Relaxed structures from a DFT study of a Si dangling bond (backed by two Si and one Ge) near the interface of SiO2 on Si0.5Ge0.5(001) strained to Si

They can include metastable forms and reference structures, such as a clean host or a free molecule. Learned potentials proposed many of the starting structures, and made any amorphous part.

A reaction's end (Ge44H7O70Si89, net moment 1 μB), relaxed in r2SCAN:
210
Lattice="10.8886 0 0 0 10.8886 0 0.5626 0.159 30.5215" pbc="T T T"
O 2.861 8.172 0.141
O 8.372 2.663 0.259
Si 7.854 7.294 0.455
Si 4.409 4.161 0.616
Si 1.685 7.09 0.574
Si 3.951 9.305 0.647
Si 1.357 1.282 0.715
Si 7.271 1.553 0.782
Si 9.41 3.801 0.85
Si 9.19 9.217 0.787
Si 2.796 5.402 1.859
Si 8.23 5.488 2.025
Ge 5.63 8.17 1.979
Ge 0.152 8.255 1.964
Si 2.828 10.893 2.027
Ge 5.708 2.817 2.057
Ge 0.086 2.634 2.182
Si 8.262 10.861 2.161
Ge 4.173 6.772 3.328
Ge 4.226 1.399 3.377
Si 1.528 4.086 3.385
Ge 9.684 6.806 3.395
Si 1.498 9.557 3.44
Si 6.983 4.164 3.514
Si 6.876 9.533 3.483
Ge 9.605 1.296 3.591
Si 2.877 2.772 4.8
Ge 0.152 5.404 4.831
Si 2.855 8.181 4.779
Si 8.304 8.192 4.805
Si 8.301 2.778 4.894
Ge 5.518 5.444 4.862
Ge 0.138 10.816 4.936
Ge 5.528 10.889 4.878
Ge 1.541 1.385 6.233
Ge 1.538 6.813 6.226
Ge 6.963 6.828 6.231
Si 4.149 9.513 6.235
Ge 6.949 1.388 6.267
Si 4.172 4.085 6.261
Si 9.658 4.085 6.267
Si 9.605 9.488 6.282
Si 8.29 5.417 7.634
Ge 5.571 8.215 7.649
Si 2.831 10.859 7.642
Ge 0.15 2.748 7.673
Ge 5.568 2.772 7.674
Si 2.845 5.425 7.659
Ge 11.021 8.171 7.659
Si 8.282 10.866 7.66
Ge 4.168 1.36 9.034
Ge 9.633 6.772 9.05
Ge 9.626 1.354 9.075
Si 1.533 4.082 9.071
Si 6.974 4.097 9.069
Ge 4.191 6.811 9.068
Si 1.501 9.53 9.057
Si 6.939 9.55 9.069
Si 8.287 8.173 10.413
Si 2.875 2.747 10.463
Si 8.295 2.757 10.482
Ge 5.592 5.42 10.481
Ge 11.018 5.384 10.468
Si 2.845 8.211 10.463
Ge 11.015 10.847 10.488
Ge 5.542 10.893 10.463
Si 9.587 9.484 11.829
Ge 1.551 1.358 11.868
Ge 6.905 1.406 11.885
Si 4.213 4.074 11.879
Si 9.652 4.067 11.897
Ge 1.53 6.781 11.854
Ge 6.995 6.815 11.881
Si 4.16 9.572 11.869
Ge 10.949 8.115 13.218
Ge 5.576 8.246 13.212
Si 8.209 10.808 13.184
Ge 11.058 2.727 13.278
Si 2.9 5.415 13.264
Si 8.331 5.416 13.299
Si 2.855 10.889 13.334
Ge 5.554 2.796 13.384
Ge 9.592 1.247 14.515
Ge 4.261 6.848 14.634
Si 1.448 9.44 14.562
Si 1.583 4.076 14.663
Si 6.907 9.54 14.682
Ge 4.166 1.394 14.832
Si 7.013 4.147 14.755
Ge 9.635 6.777 14.77
Si 10.928 10.719 15.868
Si 8.367 2.657 15.98
Si 2.794 8.165 15.972
Ge 11.12 5.381 16.105
Ge 5.81 5.71 16.129
Si 8.263 8.238 16.087
Si 3.02 2.995 16.224
Ge 5.608 10.885 16.189
O 1.082 0.892 16.558
Si 10.076 3.599 17.261
Si 7.308 1.161 17.433
Si 4.229 4.599 17.367
Si 1.826 6.577 17.399
Si 3.967 9.597 17.366
Si 9.437 9.752 17.382
Si 0.807 1.992 17.717
O 2.299 2.648 17.715
Ge 6.944 7.181 17.776
O 3.063 5.631 17.915
O 8.406 10.925 17.925
H 3.053 10.546 18.06
O 5.009 3.965 18.648
H 9.655 3.984 18.619
O 6.803 2 18.739
O 1.115 7.21 18.719
O 9.995 8.957 18.708
Si 5.334 8.545 18.889
O 11.235 1.171 19.033
Si 6.321 3.4 19.396
O 7.545 4.473 19.417
O 9.601 6.402 19.455
Si 10.639 7.66 19.451
Si 8.018 6.023 19.649
O 5.935 9.838 19.727
O 4.759 7.511 20.035
Si 10.949 1.203 20.621
O 5.862 3.109 20.901
O 11.045 8.112 20.948
O 9.357 1.144 20.972
O 0.698 2.573 21.16
O 7.757 6.331 21.235
Si 5.657 10.388 21.232
O 0.73 10.747 21.245
O 4.678 0.778 21.308
O 3.28 2.945 21.548
Si 4.571 7.649 21.644
Si 4.744 2.331 21.766
O 7.067 10.855 21.836
O 1.606 4.945 21.877
Si 10.959 9.416 21.901
O 3.046 7.251 21.997
Si 8.617 0.239 22.109
Si 1.794 3.328 22.067
O 4.947 9.177 22.054
O 9.385 9.704 22.172
O 5.526 6.643 22.462
Si 7.032 6.107 22.675
Si 2.342 6.043 22.811
O 7.029 4.549 23.139
O 5.259 2.513 23.292
O 0.827 9.132 23.29
O 8.745 0.994 23.522
O 1.503 2.827 23.573
O 3.484 5.206 23.598
O 1.348 6.646 23.923
O 7.707 6.984 23.857
Si 6.25 3.504 24.116
H 1.948 3.239 24.32
Si 0.686 8.02 24.452
O 10.035 7.716 24.738
Si 8.137 1.218 24.994
O 7.258 2.58 24.976
Si 3.952 5.133 25.134
O 5.373 4.377 25.161
Si 8.591 7.215 25.193
O 7.234 10.816 25.421
O 4.081 6.617 25.746
O 2.789 4.256 25.849
O 1.384 8.551 25.789
O 9.401 1.419 25.982
O 8.701 5.802 25.991
O 7.993 8.375 26.16
O 5.476 8.851 26.205
H 2.826 10.567 26.313
Si 6.926 9.565 26.416
O 0.835 2.692 26.629
Si 4.584 7.664 26.877
Si 2.167 9.404 26.915
Si 10.229 2.234 27.098
Si 2.102 3.56 27.133
O 9.41 3.593 27.429
Si 9.021 5.17 27.449
O 3.293 8.393 27.54
O 3.203 2.603 27.824
O 5.377 4.153 27.925
O 6.965 10.186 27.921
O 5.438 6.804 27.956
O 1.109 9.923 28.029
O 10.296 5.995 28.053
O 1.695 4.707 28.184
O 10.429 1.211 28.343
O 5.432 1.441 28.269
O 7.687 5.303 28.344
Si 4.644 2.831 28.516
Si 6.105 5.466 28.594
Si 6.207 0.224 29.005
Si 0.609 5.534 29.047
Si 11.101 10.8 29.048
O 7.429 7.659 29.659
O 9.974 9.863 29.737
O 1.436 6.735 29.758
H 6.636 8.183 29.805
O 5.168 10.161 29.828
O 7.272 0.902 30.005
O 4.487 3.132 30.104
O 10.858 4.532 30.135
O 5.781 5.401 30.194
H 9.576 6.853 30.227
O 1.122 0.377 30.294
H 2.496 2.434 30.333

A reaction's end (Ge44H7O70Si89, net moment 1 μB), relaxed in r2SCAN:
210
Lattice="10.8886 0 0 0 10.8886 0 0.5626 0.159 30.5215" pbc="T T T"
O 2.856 8.146 0.117
O 8.381 2.648 0.246
Si 4.401 4.154 0.644
Si 1.69 7.069 0.585
Si 3.935 9.302 0.609
Si 1.337 1.243 0.734
Si 7.273 1.538 0.762
Si 9.161 9.103 0.808
Si 9.445 3.76 0.851
Si 7.564 7.337 0.865
Si 2.793 5.383 1.876
Ge 5.624 8.202 1.923
Si 8.331 5.469 2.039
Ge 0.163 8.217 1.985
Si 2.83 10.863 2.007
Ge 5.729 2.805 2.058
Si 8.266 10.824 2.13
Ge 0.102 2.615 2.194
Ge 4.21 6.752 3.307
Ge 4.233 1.379 3.365
Si 1.538 4.066 3.408
Ge 9.735 6.774 3.445
Si 1.512 9.543 3.442
Si 7.034 4.14 3.503
Si 6.876 9.527 3.475
Ge 9.615 1.253 3.576
Si 2.898 2.75 4.795
Ge 5.561 5.425 4.84
Si 2.892 8.165 4.754
Si 8.312 8.176 4.788
Si 8.331 2.748 4.884
Ge 0.199 5.383 4.875
Ge 0.152 10.794 4.934
Ge 5.547 10.888 4.874
Ge 1.554 1.372 6.23
Si 4.201 4.073 6.245
Ge 1.591 6.807 6.233
Ge 6.983 6.817 6.228
Si 4.168 9.506 6.226
Ge 6.97 1.379 6.267
Si 9.678 4.06 6.273
Si 9.615 9.467 6.274
Si 8.308 5.401 7.627
Ge 0.157 8.159 7.647
Ge 5.588 8.207 7.64
Si 2.846 10.844 7.633
Ge 0.17 2.733 7.677
Ge 5.591 2.764 7.667
Si 2.885 5.413 7.658
Si 8.301 10.851 7.655
Ge 4.186 1.349 9.023
Ge 9.657 6.758 9.039
Ge 9.644 1.338 9.074
Si 1.557 4.073 9.065
Si 6.993 4.089 9.067
Ge 4.219 6.801 9.07
Si 1.517 9.52 9.053
Si 6.958 9.538 9.063
Si 8.309 8.162 10.405
Si 2.896 2.737 10.456
Si 8.314 2.747 10.477
Ge 5.616 5.412 10.484
Ge 11.04 5.375 10.461
Si 2.863 8.201 10.457
Ge 11.034 10.835 10.487
Ge 5.559 10.885 10.454
Si 9.604 9.475 11.826
Ge 1.569 1.352 11.864
Ge 6.92 1.398 11.88
Si 4.23 4.066 11.875
Si 9.67 4.059 11.891
Ge 1.547 6.774 11.851
Ge 7.017 6.81 11.88
Si 4.176 9.566 11.863
Ge 10.966 8.11 13.216
Ge 5.593 8.241 13.207
Si 8.226 10.801 13.179
Ge 11.076 2.723 13.273
Si 2.916 5.408 13.261
Si 8.351 5.409 13.295
Si 2.873 10.883 13.33
Ge 5.57 2.79 13.381
Ge 9.609 1.243 14.509
Ge 4.274 6.846 14.629
Si 1.464 9.438 14.56
Si 1.598 4.072 14.662
Si 6.92 9.538 14.677
Ge 4.18 1.391 14.83
Si 7.027 4.143 14.751
Ge 9.651 6.773 14.769
Si 10.941 10.716 15.864
Si 8.381 2.654 15.974
Si 2.809 8.162 15.972
Ge 11.136 5.38 16.103
Ge 5.822 5.707 16.124
Si 8.274 8.235 16.083
Si 3.03 2.99 16.225
Ge 5.624 10.884 16.186
O 1.091 0.884 16.568
Si 10.088 3.6 17.255
Si 7.324 1.161 17.43
Si 4.241 4.596 17.363
Si 1.84 6.576 17.401
Si 3.981 9.599 17.363
Si 9.448 9.749 17.375
Si 0.814 1.993 17.718
O 2.308 2.645 17.717
Ge 6.949 7.185 17.772
O 3.078 5.63 17.918
O 8.42 10.923 17.924
H 3.065 10.55 18.054
O 5.025 3.965 18.645
H 9.663 3.985 18.613
O 6.823 2.003 18.737
O 1.128 7.206 18.725
O 10.009 8.957 18.702
Si 5.346 8.555 18.892
O 11.232 1.183 19.04
Si 6.338 3.402 19.391
O 7.56 4.478 19.421
Si 10.651 7.663 19.448
O 9.611 6.406 19.462
Si 8.025 6.032 19.641
O 5.943 9.851 19.734
O 4.768 7.528 20.045
Si 10.943 1.225 20.626
O 5.875 3.113 20.897
O 11.05 8.126 20.947
O 9.352 1.173 20.99
O 0.694 2.598 21.158
O 7.749 6.352 21.224
Si 5.65 10.414 21.23
O 4.664 0.8 21.299
O 0.717 10.767 21.256
O 3.282 2.984 21.517
Si 4.737 2.354 21.749
Si 4.572 7.676 21.651
O 7.053 10.895 21.847
O 1.598 4.968 21.897
Si 10.943 9.431 21.896
O 3.049 7.27 22.006
Si 8.608 0.256 22.114
Si 1.798 3.349 22.058
O 4.938 9.207 22.058
O 9.364 9.713 22.152
O 5.533 6.687 22.484
Si 7.034 6.128 22.665
Si 2.342 6.067 22.823
O 7.01 4.569 23.118
O 5.231 2.543 23.285
O 0.79 9.151 23.298
O 8.748 0.98 23.546
O 1.53 2.822 23.56
O 3.482 5.231 23.615
O 1.357 6.679 23.942
O 7.74 6.974 23.852
Si 6.229 3.533 24.098
H 1.999 3.216 24.303
Si 0.685 8.047 24.468
O 10.05 7.711 24.801
O 7.253 2.62 24.948
Si 8.092 1.24 24.99
O 5.372 4.402 25.163
Si 3.932 5.122 25.154
Si 8.581 7.244 25.204
O 7.121 10.875 25.39
O 2.783 4.181 25.821
O 4.022 6.588 25.816
O 1.39 8.61 25.791
O 9.315 1.416 26.034
O 8.664 5.867 26.073
O 7.959 8.465 26.078
O 5.42 8.848 26.193
Si 6.848 9.606 26.363
H 2.817 10.615 26.394
O 0.784 2.647 26.634
Si 4.543 7.667 26.907
Si 2.149 9.435 26.953
Si 10.178 2.219 27.133
Si 2.033 3.557 27.11
O 9.414 3.62 27.453
Si 8.948 5.174 27.51
O 3.263 8.408 27.572
O 3.094 2.628 27.896
O 5.23 4.19 27.921
O 6.918 10.219 27.886
O 1.572 4.788 28.038
O 5.429 6.84 27.986
O 1.073 9.923 28.064
O 5.375 1.479 28.239
O 10.143 6.047 28.237
O 10.366 1.182 28.374
O 7.587 5.224 28.366
Si 4.56 2.845 28.538
Si 6.013 5.457 28.599
H 8.95 7.708 28.749
H 7.901 8.819 28.768
O 8.009 7.867 28.906
Si 6.147 0.262 28.985
Si 0.57 5.526 29.063
Si 11.042 10.772 29.092
O 9.934 9.764 29.738
O 1.402 6.713 29.782
O 5.104 10.207 29.791
O 7.242 0.919 29.967
O 4.471 3.124 30.13
O 10.919 4.448 30.124
O 5.726 5.42 30.201
H 2.474 2.337 30.292
O 1.011 0.348 30.368

A reaction's end (Ge44H7O70Si89, net moment 1 μB), relaxed in r2SCAN:
210
Lattice="10.8886 0 0 0 10.8886 0 0.5626 0.159 30.5215" pbc="T T T"
O 2.885 8.153 0.132
O 8.385 2.646 0.255
Si 7.787 7.331 0.531
Si 4.425 4.162 0.616
Si 1.708 7.084 0.583
Si 3.988 9.281 0.621
Si 1.376 1.245 0.716
Si 7.285 1.534 0.783
Si 9.423 3.783 0.848
Si 9.205 9.202 0.815
Si 2.818 5.399 1.867
Si 8.249 5.463 2.03
Ge 0.175 8.245 1.973
Ge 5.674 8.159 1.951
Si 2.85 10.855 2.025
Ge 5.721 2.805 2.052
Ge 0.117 2.626 2.172
Si 8.285 10.861 2.173
Ge 4.209 6.773 3.321
Ge 4.232 1.386 3.37
Si 1.545 4.081 3.386
Ge 9.696 6.796 3.393
Si 7 4.145 3.518
Si 1.516 9.545 3.451
Si 6.89 9.527 3.483
Ge 9.633 1.297 3.591
Si 2.892 2.762 4.8
Ge 0.166 5.395 4.834
Si 2.881 8.17 4.78
Si 8.318 8.186 4.806
Si 8.321 2.766 4.9
Ge 5.537 5.434 4.862
Ge 0.155 10.809 4.94
Ge 5.54 10.883 4.876
Ge 1.556 1.379 6.237
Ge 1.558 6.804 6.225
Ge 6.979 6.82 6.232
Si 4.166 9.508 6.238
Ge 6.965 1.375 6.268
Si 4.187 4.077 6.261
Si 9.672 4.08 6.272
Si 9.62 9.481 6.284
Si 8.305 5.412 7.639
Si 2.846 10.853 7.646
Ge 0.165 2.742 7.677
Ge 5.585 2.764 7.673
Si 2.861 5.416 7.662
Ge 0.152 8.164 7.659
Ge 5.586 8.209 7.651
Si 8.296 10.856 7.664
Ge 4.183 1.356 9.037
Ge 9.639 1.348 9.078
Si 1.546 4.076 9.076
Si 6.988 4.091 9.071
Ge 4.205 6.805 9.07
Ge 9.65 6.769 9.053
Si 1.515 9.524 9.061
Si 6.953 9.543 9.074
Si 8.302 8.168 10.418
Si 2.889 2.742 10.468
Si 8.308 2.752 10.486
Ge 5.605 5.415 10.485
Ge 11.032 5.38 10.472
Si 2.858 8.206 10.467
Ge 11.028 10.841 10.491
Ge 5.555 10.888 10.467
Si 9.599 9.481 11.835
Ge 1.563 1.354 11.873
Ge 6.917 1.401 11.89
Si 4.225 4.07 11.884
Si 9.664 4.063 11.901
Ge 1.543 6.777 11.86
Ge 7.007 6.811 11.885
Si 4.172 9.568 11.874
Ge 10.961 8.113 13.224
Ge 5.588 8.242 13.217
Si 8.22 10.803 13.19
Ge 11.07 2.724 13.283
Si 2.912 5.411 13.271
Si 8.342 5.412 13.304
Si 2.867 10.885 13.34
Ge 5.565 2.792 13.389
Ge 9.602 1.245 14.52
Ge 4.27 6.847 14.641
Si 1.459 9.438 14.57
Si 1.594 4.073 14.669
Si 6.917 9.537 14.688
Ge 4.176 1.393 14.838
Si 7.022 4.145 14.761
Ge 9.645 6.776 14.776
Si 10.937 10.717 15.874
Si 8.376 2.655 15.986
Si 2.803 8.164 15.982
Ge 11.13 5.381 16.109
Ge 5.819 5.708 16.137
Si 8.271 8.235 16.096
Si 3.028 2.993 16.231
Ge 5.619 10.884 16.195
O 1.089 0.891 16.566
Si 10.085 3.601 17.265
Si 7.318 1.161 17.441
Si 4.237 4.597 17.373
Si 1.833 6.576 17.409
Si 3.978 9.597 17.373
Si 9.445 9.75 17.388
Si 0.813 1.993 17.723
O 2.306 2.647 17.722
Ge 6.95 7.179 17.788
O 3.072 5.629 17.924
O 8.415 10.924 17.932
H 3.063 10.549 18.065
H 9.661 3.988 18.622
O 6.813 2.001 18.747
O 5.019 3.965 18.654
O 1.119 7.204 18.731
O 10.003 8.955 18.714
Si 5.342 8.547 18.9
O 11.235 1.174 19.038
Si 6.329 3.399 19.405
O 7.553 4.472 19.434
O 9.605 6.404 19.478
Si 10.645 7.66 19.462
Si 8.021 6.024 19.666
O 5.945 9.84 19.739
O 4.761 7.518 20.048
Si 10.945 1.215 20.625
O 5.862 3.108 20.908
O 9.353 1.158 20.977
O 11.051 8.123 20.957
O 0.693 2.587 21.159
Si 5.657 10.397 21.24
O 4.67 0.781 21.307
O 7.754 6.33 21.253
O 0.726 10.761 21.256
O 3.274 2.954 21.546
Si 4.57 7.659 21.656
Si 4.736 2.334 21.766
O 1.601 4.96 21.871
Si 10.954 9.429 21.907
O 7.061 10.877 21.851
O 3.042 7.268 22.008
Si 8.615 0.253 22.115
Si 1.789 3.343 22.065
O 4.951 9.186 22.066
O 9.377 9.714 22.17
O 5.52 6.65 22.477
Si 7.023 6.108 22.69
Si 2.329 6.058 22.811
O 7.014 4.55 23.156
O 5.244 2.513 23.295
O 0.814 9.149 23.302
O 8.754 1.004 23.531
O 1.495 2.847 23.572
O 3.467 5.218 23.601
O 1.325 6.658 23.918
O 7.697 6.982 23.878
Si 6.23 3.501 24.125
H 1.936 3.264 24.319
Si 0.674 8.033 24.459
O 10.02 7.744 24.755
Si 8.135 1.223 24.999
O 7.238 2.572 24.983
Si 3.931 5.137 25.137
O 5.347 4.37 25.168
Si 8.587 7.21 25.209
O 7.248 10.801 25.412
O 2.758 4.262 25.843
O 4.062 6.619 25.752
O 1.379 8.555 25.796
O 9.389 1.436 25.999
O 8.723 5.793 25.997
O 7.974 8.348 26.205
O 5.462 8.854 26.187
H 2.812 10.576 26.326
Si 6.91 9.563 26.41
O 0.826 2.691 26.677
Si 4.575 7.669 26.877
Si 2.158 9.408 26.925
Si 10.214 2.234 27.131
Si 2.107 3.561 27.145
O 9.389 3.594 27.469
Si 9.033 5.179 27.466
O 3.29 8.4 27.544
O 3.239 2.618 27.803
O 5.431 4.156 27.928
O 5.444 6.808 27.94
O 6.96 10.171 27.917
O 1.098 9.922 28.039
O 10.315 6.002 28.059
O 1.716 4.709 28.2
O 5.478 1.457 28.26
O 10.401 1.192 28.363
O 7.708 5.404 28.363
Si 4.678 2.838 28.509
Si 6.111 5.487 28.602
Si 6.21 0.216 29.01
H 7.822 7.997 28.956
Si 0.623 5.534 29.059
Si 11.08 10.781 29.066
O 9.962 9.818 29.743
O 1.442 6.733 29.773
O 7.331 7.83 29.77
O 5.115 10.222 29.817
O 7.291 0.869 30.011
O 4.495 3.146 30.092
O 10.858 4.524 30.128
O 5.798 5.41 30.201
O 1.084 0.356 30.323
H 2.529 2.361 30.304
H 9.513 6.87 30.288

A reaction's end (Ge44H7O70Si89, net moment 1 μB), relaxed in r2SCAN:
210
Lattice="10.8886 0 0 0 10.8886 0 0.5626 0.159 30.5215" pbc="T T T"
O 2.854 8.155 0.099
O 8.382 2.653 0.206
Si 4.4 4.152 0.638
Si 1.696 7.073 0.582
Si 3.897 9.327 0.627
Si 1.299 1.23 0.708
Si 7.284 1.547 0.755
Si 9.452 3.754 0.822
Si 9.212 9.15 0.84
Si 7.589 7.472 0.987
Si 2.806 5.398 1.866
Ge 5.727 2.804 2.041
Si 8.326 5.485 1.951
Ge 0.177 8.216 1.992
Ge 5.586 8.262 1.953
Si 2.799 10.887 1.996
Si 8.28 10.852 2.134
Ge 0.108 2.63 2.173
Ge 4.207 6.766 3.311
Ge 4.221 1.391 3.351
Si 1.546 4.075 3.387
Ge 9.698 6.787 3.412
Si 1.513 9.554 3.442
Si 7.039 4.168 3.455
Si 6.89 9.554 3.48
Ge 9.629 1.277 3.574
Si 2.893 8.178 4.75
Si 2.895 2.766 4.779
Ge 0.185 5.388 4.837
Ge 5.574 5.436 4.823
Si 8.307 8.189 4.774
Si 8.332 2.78 4.852
Ge 0.153 10.805 4.931
Ge 5.54 10.904 4.861
Ge 1.559 1.385 6.221
Ge 6.969 1.405 6.239
Si 4.203 4.087 6.226
Ge 1.575 6.815 6.207
Ge 6.987 6.83 6.22
Si 4.169 9.518 6.219
Si 9.678 4.073 6.257
Si 9.611 9.477 6.264
Si 2.877 5.426 7.632
Si 8.312 5.412 7.614
Ge 0.157 8.171 7.632
Ge 5.586 8.217 7.629
Si 2.849 10.856 7.623
Si 8.295 10.87 7.63
Ge 0.168 2.745 7.66
Ge 5.592 2.78 7.651
Ge 4.191 1.361 9.009
Si 1.558 4.084 9.046
Ge 9.659 6.77 9.026
Si 1.519 9.529 9.039
Si 6.96 9.553 9.045
Ge 9.643 1.348 9.056
Si 6.996 4.099 9.052
Ge 4.213 6.81 9.052
Si 2.898 2.749 10.439
Ge 11.044 5.385 10.447
Si 2.864 8.211 10.444
Si 8.311 8.175 10.388
Ge 5.562 10.895 10.441
Si 8.316 2.756 10.464
Ge 5.615 5.422 10.466
Ge 11.033 10.843 10.47
Ge 1.57 1.361 11.846
Ge 1.549 6.784 11.839
Si 9.605 9.484 11.814
Si 4.179 9.575 11.849
Ge 6.924 1.406 11.869
Si 4.232 4.075 11.861
Si 9.673 4.069 11.877
Ge 7.017 6.82 11.862
Si 2.92 5.416 13.248
Ge 10.968 8.12 13.205
Ge 5.596 8.251 13.194
Si 8.228 10.808 13.169
Ge 11.08 2.731 13.258
Si 8.352 5.419 13.28
Si 2.874 10.892 13.315
Ge 5.571 2.797 13.368
Ge 9.614 1.251 14.497
Si 1.468 9.447 14.549
Si 1.603 4.079 14.647
Ge 4.279 6.854 14.617
Si 7.031 4.151 14.736
Si 6.923 9.544 14.669
Ge 4.182 1.397 14.819
Ge 9.652 6.781 14.756
Si 10.945 10.723 15.855
Si 8.384 2.661 15.96
Si 2.812 8.17 15.96
Ge 11.139 5.387 16.087
Ge 5.826 5.712 16.114
Si 8.277 8.241 16.077
Si 3.033 2.997 16.213
Ge 5.625 10.889 16.179
O 1.093 0.889 16.565
Si 10.089 3.609 17.241
Si 7.328 1.168 17.418
Si 4.245 4.602 17.352
Si 1.843 6.581 17.386
Si 3.984 9.6 17.358
Si 9.451 9.756 17.366
Si 0.816 2.003 17.709
O 2.309 2.657 17.706
Ge 6.955 7.185 17.77
O 3.082 5.636 17.906
O 8.424 10.931 17.915
H 3.068 10.548 18.053
O 5.031 3.975 18.636
H 9.663 3.999 18.597
O 6.83 2.013 18.727
O 1.13 7.209 18.711
O 10.014 8.965 18.696
Si 5.347 8.551 18.888
O 11.236 1.199 19.036
Si 6.343 3.41 19.383
O 7.566 4.485 19.426
Si 10.658 7.671 19.441
O 9.616 6.418 19.471
Si 8.031 6.038 19.651
O 5.946 9.85 19.727
O 4.774 7.527 20.05
Si 10.947 1.24 20.621
O 5.877 3.116 20.888
O 11.074 8.138 20.935
O 9.356 1.185 20.987
O 0.694 2.614 21.155
O 7.763 6.346 21.242
Si 5.654 10.416 21.221
O 4.663 0.799 21.285
O 0.723 10.784 21.253
O 3.283 2.99 21.51
Si 4.738 2.354 21.734
Si 4.584 7.678 21.656
O 7.056 10.905 21.835
O 1.609 4.978 21.909
Si 10.953 9.441 21.883
O 3.059 7.281 22.02
Si 8.613 0.255 22.098
Si 1.802 3.356 22.057
O 4.952 9.21 22.059
O 9.368 9.711 22.122
O 5.544 6.687 22.492
Si 7.044 6.124 22.68
Si 2.344 6.082 22.834
O 7.021 4.564 23.138
O 5.232 2.537 23.271
O 0.79 9.167 23.293
O 8.757 0.956 23.542
O 1.537 2.823 23.557
O 3.487 5.256 23.633
O 1.344 6.694 23.942
O 7.742 6.975 23.876
Si 6.234 3.509 24.095
H 2.005 3.214 24.302
Si 0.684 8.07 24.468
O 10.042 7.768 24.813
O 7.237 2.569 24.944
Si 8.107 1.207 24.988
O 5.374 4.371 25.165
Si 3.939 5.098 25.163
Si 8.601 7.221 25.223
O 7.184 10.809 25.411
O 2.781 4.157 25.808
O 1.41 8.624 25.785
O 4.049 6.54 25.877
O 9.332 1.41 26.021
O 8.735 5.817 26.034
O 7.953 8.366 26.194
O 5.432 8.826 26.19
Si 6.872 9.562 26.397
H 2.835 10.616 26.427
O 0.782 2.644 26.651
Si 4.557 7.659 26.924
Si 2.159 9.431 26.966
Si 10.177 2.206 27.138
Si 2.043 3.543 27.109
O 9.397 3.594 27.472
Si 8.986 5.165 27.498
O 3.275 8.398 27.58
O 3.115 2.601 27.866
O 5.242 4.177 27.905
O 6.907 10.156 27.922
O 1.619 4.781 28.044
O 5.482 6.874 28.03
O 1.082 9.908 28.081
O 10.18 6.024 28.215
O 5.397 1.468 28.251
O 7.602 5.279 28.317
O 10.354 1.153 28.365
Si 4.565 2.829 28.532
Si 6.027 5.429 28.586
Si 6.159 0.243 29
Si 0.595 5.518 29.055
Si 11.012 10.739 29.087
H 6.927 7.993 29.225
H 8.434 8.48 29.204
O 7.82 7.8 29.561
O 9.89 9.714 29.707
O 1.418 6.708 29.777
O 5.108 10.196 29.804
O 7.259 0.902 29.97
O 4.44 3.141 30.113
O 10.946 4.428 30.104
H 2.432 2.261 30.205
O 5.766 5.398 30.189
O 0.924 0.314 30.404
